Relaxed structures: amorphous Zn69W17Ga14 oxide

A learned potential made each cell by melting and quenching, and DFT then relaxed it at 0 K.

A cell of the glass, with its volume free (Ga6O59W7Zn29), relaxed in r2SCAN+rVV10:
101
Lattice="10.8808 0 0 0 10.8808 0 0 0 10.8808" pbc="T T T"
Zn 9.457 4.683 0.071
O 8.925 9.921 0.105
O 4.839 3.685 0.185
O 10.12 6.405 0.27
Zn 8.792 7.705 0.353
O 6.1 9.697 0.571
Zn 0.301 2.445 0.686
O 2.416 2.347 0.768
Zn 6.622 3.718 0.803
W 10.655 10.182 0.83
O 8.432 3.417 0.868
O 6.339 1.69 1.089
Ga 0.831 6.056 1.083
Ga 4.406 1.756 1.193
O 3.414 8.365 1.35
O 7.082 7.316 1.464
O 0.543 4.265 1.627
O 3.343 5.191 1.73
O 10.04 1.157 1.773
Ga 4.737 9.523 1.802
Zn 8.188 1.786 1.928
Zn 7.626 9.367 1.875
O 3.931 0.216 2.126
O 9.592 8.744 2.1
Zn 2.484 3.461 2.443
O 0.837 10.301 2.355
O 6.311 4.941 2.463
O 1.225 7.022 2.63
Zn 2.081 8.851 2.667
O 4.253 2.657 2.924
W 6.236 6.705 2.992
O 7.852 10.876 3.034
O 5.76 8.752 3.174
Zn 10.304 7.566 3.432
Zn 10.88 4.378 3.502
Zn 10.698 0.853 3.566
Zn 5.852 3.398 3.632
Zn 2.707 5.972 3.61
O 4.552 6.622 3.732
O 7.483 2.309 3.801
Zn 3.752 0.92 3.918
O 1.941 4.266 4.127
O 9.867 5.828 4.183
O 7.35 6.855 4.334
O 2.875 9.64 4.282
O 10.596 2.65 4.364
W 7.229 0.405 4.697
Zn 4.384 8.551 4.709
O 5.48 0.396 4.843
Zn 8.836 2.986 5.085
O 2.461 7.078 5.249
O 0.006 10.815 5.212
O 2.544 1.315 5.349
O 6.115 4.25 5.381
O 10.827 8.07 5.435
Zn 1.447 2.887 5.459
O 7.859 9.729 5.476
Ga 1.786 10.534 5.509
O 7.975 1.421 6.043
Ga 9.604 6 5.977
Zn 7.017 7.968 6.004
Zn 9.722 9.62 6.176
O 5.236 8.335 6.362
O 9.179 4.226 6.526
W 1.393 7.569 6.54
O 3.639 4.205 6.776
O 8.482 7.139 6.851
W 5.394 4.294 6.997
O 1.843 9.322 7.005
O 0.281 6.13 7.11
O 0.786 3.456 7.268
O 5.823 5.861 7.819
Zn 4.345 7.54 7.787
Zn 7.394 1.482 7.877
O 6.047 2.915 7.922
Zn 2.047 4.881 7.873
O 2.547 6.81 7.896
O 9.996 9.839 8.036
W 10.036 3.58 8.206
O 9.326 1.973 8.265
Zn 7.8 6.333 8.455
Zn 0.445 0.112 8.614
O 2.192 0.91 8.576
O 6.91 10.822 8.787
O 8.797 4.778 8.982
Zn 8.399 9.619 9.03
Zn 3.617 10.555 9.032
O 4.084 8.77 9.326
O 2.945 4.035 9.426
O 7.617 7.848 9.609
Ga 2.78 2.186 9.801
O 0.049 3.564 9.819
O 4.317 1.121 10.177
Zn 5.824 8.185 10.263
O 4.887 6.378 10.412
Zn 6.318 0.531 10.451
O 0.254 0.638 10.515
Zn 2.584 8.167 10.494
O 2.101 6.225 10.599
O 0.803 8.979 10.839
W 3.711 5.14 10.853

A cell of the glass, with its volume free (Ga6O59W7Zn29), relaxed in r2SCAN+rVV10:
101
Lattice="10.8507 0 0 0 10.8507 0 0 0 10.8507" pbc="T T T"
W 1.904 4.442 0.092
O 1.203 9.741 0.241
O 5.371 7.257 0.282
Zn 0.681 7.751 0.334
O 9.155 9.732 0.27
W 10.584 10.833 0.37
O 0.071 4.574 0.489
Zn 6.763 1.199 0.6
Ga 6.582 5.974 0.663
O 3.84 9.315 0.74
O 8.363 6.359 0.768
Zn 3.469 1.822 0.933
O 7.902 2.844 0.869
O 6.71 9.777 0.85
O 10.407 1.715 1.062
Zn 6.072 3.545 1.327
O 2.181 6.65 1.262
O 2.93 3.772 1.372
Zn 8.82 8.118 1.394
Ga 5.344 8.64 1.5
O 5.307 1.829 1.672
Zn 9.853 5.613 1.84
Zn 2.45 10.011 1.826
O 10.665 7.511 2.014
O 2.379 1.007 2.27
O 6.111 5.145 2.281
O 10.753 10.474 2.445
Zn 8.939 2.438 2.476
O 0.781 5.259 3.105
W 1.766 6.876 3.122
O 2.555 8.616 3.134
Zn 7.328 10.273 3.066
Ga 0.841 1.037 3.228
O 9.05 4.358 3.167
O 5.437 7.897 3.201
O 8.368 8.695 3.195
O 7.765 1.232 3.453
Zn 5.638 1.5 3.547
Zn 5.08 5.917 3.641
Zn 10.287 9.1 3.764
O 10.503 2.272 3.874
O 3.18 6.149 3.944
O 5.563 10.472 3.964
Ga 10.818 4.057 4.231
Zn 7.118 7.747 4.299
Zn 4.088 9.089 4.252
O 0.599 7.616 4.438
Ga 8.052 4.646 4.708
O 5.344 2.92 4.841
O 1.403 0.266 4.858
O 6.77 5.928 4.969
Zn 8.717 1.256 5.195
O 1.548 3.893 5.36
O 9.737 10.188 5.417
O 9.822 5.016 5.55
O 7.909 3.161 5.811
Zn 10.717 6.695 5.917
Zn 5.933 10.065 6.036
O 7.237 8.464 6.134
O 4.249 9.204 6.118
O 7.023 0.821 6.385
W 0.656 0.444 6.493
W 5.95 2.359 6.452
Ga 8.89 9.135 6.698
O 9.98 1.482 6.769
O 1.766 6.391 6.869
W 1.82 4.587 6.986
Zn 6.863 6.546 6.997
O 4.571 1.448 7.088
Zn 9.308 3.959 7.246
O 9.942 7.75 7.239
O 1.762 1.576 7.28
O 0.879 9.809 7.41
Zn 4.164 8.037 7.562
O 6.052 3.608 7.745
O 3.328 3.926 7.734
O 5.141 6.468 7.746
O 0.387 4.218 7.921
O 8.201 5.526 7.999
Zn 1.132 8.062 8.248
O 8.398 10.063 8.227
Zn 8.919 1.135 8.488
Zn 3.198 1.988 8.499
Zn 4.696 5.012 8.848
Zn 9.318 6.787 8.944
O 8.926 3.019 8.95
O 2.941 8.442 9.031
O 5.605 9.529 8.975
Zn 7.38 4.126 9.16
O 10.567 0.581 9.557
O 0.241 7.008 9.568
O 7.821 7.959 9.571
W 7.207 9.631 9.712
O 7.427 0.675 9.81
Zn 3.67 10.094 9.754
O 1.821 3.05 9.905
O 2.973 5.521 9.897
O 3.767 1.088 10.044
O 5.976 4.588 10.364
Zn 3.492 7.351 10.589
Zn 9.649 3.144 10.713

A cell of the glass, with its volume free (Ga6O58W7Zn28), relaxed in r2SCAN+rVV10:
99
Lattice="10.8206 0 0 0 10.8206 0 0 0 10.8206" pbc="T T T"
Zn 10.539 7.412 0.238
O 4.228 9.796 0.225
Zn 1.593 1.778 0.423
Zn 10.315 4.726 0.408
Zn 10.39 10.543 0.426
O 7.687 1.562 0.668
O 4.087 7.092 0.824
W 5.251 8.494 0.846
Zn 2.239 6.684 1.11
Zn 2.41 9.986 1.125
Zn 6.01 0.641 1.23
O 6.835 9.597 1.207
O 8.667 4.008 1.296
O 0.54 6.004 1.35
O 10.047 8.891 1.379
O 10.501 1.331 1.552
Ga 8.943 2.221 1.809
O 7.454 6.746 1.796
Zn 8.245 8.513 1.997
O 2.304 0.949 2.095
O 2.022 8.492 2.257
Ga 7.73 5.086 2.488
O 5.008 8.78 2.722
O 3.607 3.728 2.855
O 5.442 1.059 2.992
Zn 3.667 1.76 3.138
Zn 0.665 1.059 3.218
Zn 0.288 8.692 3.183
O 6.259 4.276 3.298
O 4.366 6.364 3.382
Zn 3.387 8.142 3.531
O 8.485 2.132 3.578
O 9.15 5.102 3.817
W 4.579 4.75 3.946
O 8.945 8.368 3.91
Zn 5.639 10.079 3.928
O 10.798 10.385 4.211
Zn 6.738 1.829 4.264
O 0.276 7.056 4.404
Zn 8.921 10.284 4.64
O 0.332 2.297 4.811
Zn 9.485 3.262 4.766
W 9.091 6.701 4.781
O 7.118 10.712 4.927
O 3.384 2.166 5.035
O 7.329 6.636 5.035
O 2.694 5.041 5.087
Zn 1.833 3.324 5.298
O 2.932 7.882 5.344
O 4.358 10.233 5.439
Ga 1.673 6.56 5.456
O 5.242 4.757 5.748
Zn 0.292 0.648 6.05
Ga 3.422 0.829 6.247
O 6.288 2.245 6.159
O 8.48 3.651 6.333
O 9.617 6.459 6.44
Zn 6.06 6.447 6.543
Ga 3.955 8.789 6.564
O 9.383 10.582 6.607
Zn 6.216 0.204 6.676
O 1.899 0.027 6.848
O 5.692 8.283 6.814
Zn 3.768 4.511 7.048
O 2.158 3.497 7.292
W 6.993 3.513 7.33
O 1.377 6.51 7.34
O 4.506 0.711 7.74
O 7.112 5.332 7.816
O 0.069 1.754 7.988
O 4.148 6.281 7.979
Zn 9.172 5.932 8.235
O 8.397 8.072 8.168
O 3.119 8.655 8.247
W 9.254 9.661 8.176
O 7.168 10.41 8.23
O 5.069 3.557 8.285
O 10.601 4.498 8.278
O 0.1 9.115 8.318
Zn 6.432 8.615 8.515
W 0.89 3.157 8.644
W 2.451 6.898 8.716
Zn 1.781 10.207 8.67
O 7.619 2.66 8.767
Ga 4.293 1.973 9.047
O 2.572 2.338 9.574
Zn 7.38 0.817 9.674
Zn 4.657 5.097 9.678
O 9.177 10.603 9.749
O 2.69 5.367 9.754
O 9.282 6.187 10.145
O 1.519 7.66 10.088
O 6.207 7.791 10.195
O 5.47 1.586 10.396
O 0.436 3.213 10.488
O 1.381 10.686 10.475
Zn 7.431 6.26 10.654
Zn 6.752 3.153 10.788
O 6.117 4.872 10.805

A cell of the glass, with its volume free (Ga6O59W7Zn29), relaxed in r2SCAN+rVV10:
101
Lattice="10.9739 0 0 0 10.9739 0 0 0 10.9739" pbc="T T T"
Zn 9.841 3.703 0.101
Ga 8.179 0.814 0.34
O 0.414 4.917 0.439
Zn 10.161 6.482 0.397
O 6.084 9.823 0.411
O 8.947 10.128 0.352
O 3.162 3.359 0.487
O 8.555 5.258 0.451
O 0.911 9.323 0.732
Zn 5.191 0.477 0.824
W 5.379 8.134 0.802
Zn 4.981 3.551 1.043
Zn 2.278 4.904 1.147
Zn 2.451 10.142 1.333
O 0.703 2.102 1.653
Zn 10.27 9.45 1.734
O 4.055 9.048 1.766
Zn 2.75 1.898 1.985
Ga 7.924 4.561 2.027
O 7.598 0.937 2.118
O 5.626 6.937 2.133
O 10.016 7.501 2.057
O 4.767 1.812 2.152
O 9.392 3.392 2.164
O 2.498 6.405 2.218
O 6.251 4.009 2.296
Zn 0.791 6.951 2.761
W 0.122 3.228 2.939
O 2.747 0.098 3.018
Zn 8.407 7.384 3.164
O 7.437 8.992 3.167
O 9.668 10.494 3.198
O 2.109 3.374 3.277
Zn 4.024 6.59 3.359
O 0.106 5.056 3.475
Zn 4.343 9.873 3.535
W 7.887 10.702 3.498
O 7.908 5.558 3.61
Ga 5.468 1.777 3.89
O 5.911 10.948 3.953
O 0.83 8.524 4.087
Zn 6.249 4.566 4.24
O 10.589 2.36 4.373
O 4.401 5.034 4.486
Zn 9.554 5.236 4.615
O 4.203 8.155 4.564
Zn 2.304 0.501 4.767
Ga 3.175 3.701 4.766
O 6.664 2.769 4.885
O 9.543 7.247 4.862
O 3.919 1.957 5.045
O 8.27 0.345 5.182
Zn 10.166 0.966 5.638
W 0.063 7.963 5.596
O 3.565 10.254 5.956
O 1.071 0.89 6.119
O 1.323 6.835 6.103
O 8.953 4.517 6.242
O 6.272 8.879 6.24
O 2.231 3.935 6.3
W 4.534 8.669 6.338
Zn 7.591 1.999 6.428
O 10.775 9.49 6.558
Zn 4.298 1.066 6.836
Zn 2.579 5.639 7.037
O 3.954 7.121 7.121
O 9.282 1.344 7.35
Zn 1.71 2.398 7.267
O 9.986 6.908 7.341
O 6.095 1.116 7.62
Zn 1.4 10.535 7.585
W 9.029 5.496 7.76
Zn 9.387 10.375 7.769
O 7.299 3.412 8.017
Zn 6.399 10.209 8.018
O 2.856 0.888 8.151
O 4.647 9.427 8.213
O 7.486 6.119 8.412
O 7.983 9.488 8.614
O 4.424 2.877 8.732
O 2.304 5.742 8.92
O 1.977 9.018 8.934
Zn 10.351 1.686 9.004
O 9.96 4.611 9.018
Zn 3.105 7.436 9.045
O 10.915 10.727 9.002
O 1.048 2.721 9.085
W 6.136 2.663 9.127
Zn 3.46 10.357 9.366
Zn 0.983 4.622 9.504
Zn 2.776 2.133 9.902
O 10.019 7.897 10.043
Ga 0.405 9.193 9.953
Ga 8.344 8.76 10.237
Zn 7.061 5.748 10.261
O 6.516 1.313 10.395
O 6.142 4.034 10.388
O 9.168 2.07 10.469
O 4.356 7.422 10.513
O 7.094 7.58 10.928
O 3.352 0.441 10.97

A cell of the glass, with its volume free (Ga6O59W7Zn29), relaxed in r2SCAN+rVV10:
101
Lattice="10.853 0 0 0 10.853 0 0 0 10.853" pbc="T T T"
Zn 9.264 5.528 0.026
Zn 1.875 0.176 0.158
O 10.342 7.079 0.274
Zn 4.57 10.097 0.487
Zn 7.751 1.854 0.649
O 8.398 4.008 0.823
O 4.644 8.162 0.832
O 3.623 0.947 0.913
Zn 6.479 4.207 1.043
Zn 9.804 0.074 1.12
O 5.997 2.265 1.344
O 8.282 9.741 1.255
Zn 0.938 6.718 1.362
O 1.058 3.02 1.524
Ga 2.64 4.055 1.566
Zn 9.976 3.351 1.795
O 5.426 5.559 1.861
O 1.634 8.515 1.904
O 0.914 0.298 1.991
O 2.439 5.798 2.001
O 9.158 1.617 2.181
W 5.045 7.242 2.273
O 5.459 10.616 2.408
O 3.935 3.249 2.546
O 10.393 5.223 2.485
Ga 7.098 9.754 2.591
W 4.634 1.534 2.701
O 6.567 7.954 2.884
W 0.973 9.658 3.089
O 10.214 8.968 3.345
Zn 1.263 2.024 3.37
O 3.063 1.05 3.61
O 3.801 7.5 3.55
Zn 2.566 5.932 3.929
Zn 9.184 0.948 4.002
O 5.646 1.776 4.144
O 7.948 10.012 4.233
O 1.085 3.837 4.274
W 10.389 5.325 4.285
O 9.209 6.706 4.421
O 0.215 0.563 4.456
O 2.052 9.451 4.504
O 0.944 6.392 4.923
Ga 8.979 8.5 4.871
O 9.33 4.096 5.034
O 6.308 4.817 5.046
Zn 6.56 0.337 5.295
O 3.596 5.151 5.328
Zn 3.64 8.569 5.266
O 8.074 1.615 5.364
Zn 7.505 3.397 5.368
Zn 3.352 0.443 5.48
O 4.899 10.111 5.472
O 5.18 7.325 5.735
Zn 2.288 3.755 5.82
O 10.379 8.985 6.089
W 5.226 5.609 6.218
Ga 0.354 10.678 6.179
O 3.399 2.233 6.366
O 7.847 8.216 6.42
Zn 0.727 7.51 6.645
Zn 6.038 8.906 6.641
O 2.675 7.86 6.84
O 2.031 10.74 6.887
O 10.197 6.104 7.153
O 6.657 2.951 7.3
O 7.004 10.754 7.323
O 9.931 0.418 7.426
Zn 8.213 1.562 7.371
Ga 4.833 2.768 7.424
O 1.087 3.987 7.37
Zn 8.766 9.677 7.459
O 4.301 4.559 7.627
O 6.417 5.955 7.614
Zn 8.237 6.933 7.842
O 9.33 3.154 7.859
Zn 2.504 1.291 8.078
W 10.404 4.542 8.111
O 4.658 9.016 8.115
Zn 5.501 10.818 8.562
Zn 7.078 4.333 8.703
O 1.032 8.135 8.678
W 2.999 8.345 8.654
O 4.365 1.571 8.769
O 8.64 5.433 9.025
O 8.812 8.605 9.113
Zn 10.381 0.776 9.27
O 1.307 1.475 9.544
O 3.452 6.839 9.463
Zn 4.188 5.078 9.555
O 0.109 4.575 9.864
Ga 10.52 8.442 9.908
O 2.888 9.652 9.95
O 8.667 0.981 10.099
O 5.764 4.048 10.069
Zn 7.805 9.93 10.225
Zn 1.308 3.155 10.348
O 6.065 10.62 10.333
Zn 4.626 2.321 10.591
O 3.124 3.813 10.629
O 0.045 10.122 10.556

A cell of the glass, with its volume free (Ga6O59W7Zn29), relaxed in r2SCAN+rVV10:
101
Lattice="10.7729 0 0 0 10.7729 0 0 0 10.7729" pbc="T T T"
O 4.276 4.442 0.142
Zn 10.008 8.434 0.084
O 7.791 4.771 0.361
O 1.44 10.001 0.436
Zn 5.504 1.342 0.45
Zn 2.321 4.632 0.628
O 6.865 10.533 0.722
Ga 8.613 0.262 0.979
W 4.776 6.017 1.113
O 4.197 9.524 1.101
O 10.058 3.858 1.345
O 3.186 6.684 1.324
O 10.36 6.871 1.273
O 6.54 2.665 1.528
W 8.137 3.555 1.641
O 9.708 9.687 1.562
Zn 5.926 9.195 1.832
O 6.024 7.199 1.884
O 8.923 1.745 2.021
Zn 0.638 10.39 2.175
O 1.981 4.231 2.45
O 1.315 1.466 2.615
Ga 0.515 3.156 2.593
O 4.171 1.955 2.739
O 4.89 4.949 2.673
W 10.087 7.167 3.022
O 7.916 4.366 3.198
O 2.352 10.152 3.196
Zn 5.641 3.263 3.464
O 8.402 7.294 3.497
W 2.962 1.072 3.687
O 0.329 8.529 3.675
O 6.304 9.217 3.688
Zn 3.024 5.179 3.751
Zn 6.403 7.222 3.785
Zn 9.01 1.305 3.947
O 10.663 5.709 3.853
O 10.291 2.884 4.159
O 7.037 1.495 4.251
O 3.205 7.032 4.336
Zn 2.341 8.627 4.331
O 4.228 0.163 4.725
Zn 9.366 4.557 4.667
Ga 6.133 10.712 4.67
O 2.376 2.079 5.111
O 9.413 10.692 5.125
O 5.718 3.546 5.407
O 5.781 6.596 5.48
Zn 10.741 9.466 5.496
O 3.331 4.788 5.687
Zn 0.645 2.714 5.764
Zn 7.308 2.567 5.918
Ga 3.871 6.69 6.028
O 1.794 9.426 6.093
O 8.32 4.292 6.176
Zn 4.12 2.913 6.255
O 6.548 10.186 6.401
Zn 6.577 5.161 6.509
O 9.988 7.887 6.535
Zn 6.298 8.301 6.462
O 0.617 4.488 6.617
Zn 3.565 10.159 6.715
Zn 8.517 10.744 6.796
O 4.386 8.349 6.903
O 10.114 2.27 7.111
O 4.332 1.147 7.198
Ga 2.256 4.768 7.294
O 7.516 1.512 7.534
O 7.448 7.095 7.505
Zn 9.708 4.36 7.564
O 2.878 6.429 7.735
O 10.641 10.764 7.929
Zn 1.196 9.353 8.011
Ga 5.885 0.622 8.076
O 3.299 3.444 8.091
W 9.109 7.687 8.083
O 8.48 9.422 8.259
O 6.479 4.639 8.419
O 2.67 10.434 8.654
W 10.319 1.536 8.817
Zn 3.012 1.643 8.804
O 9.413 5.923 8.778
Zn 4.581 7.889 8.794
Zn 7.497 2.997 8.921
O 0.122 8.116 9.107
O 5.467 9.835 9.087
Zn 4.874 3.854 9.188
O 9.361 3.275 9.3
Zn 1.693 6.868 9.32
O 1.105 1.985 9.488
O 5.873 2.06 9.453
Zn 7.22 6.06 9.656
O 2.982 8.225 9.83
O 1.275 5.133 9.942
Zn 7.103 9.296 9.861
O 9.191 0.781 10.081
O 8.258 7.783 10.1
O 5.411 6.731 10.186
Zn 10.197 4.842 10.348
W 3.081 9.958 10.545
O 3.667 0.995 10.61
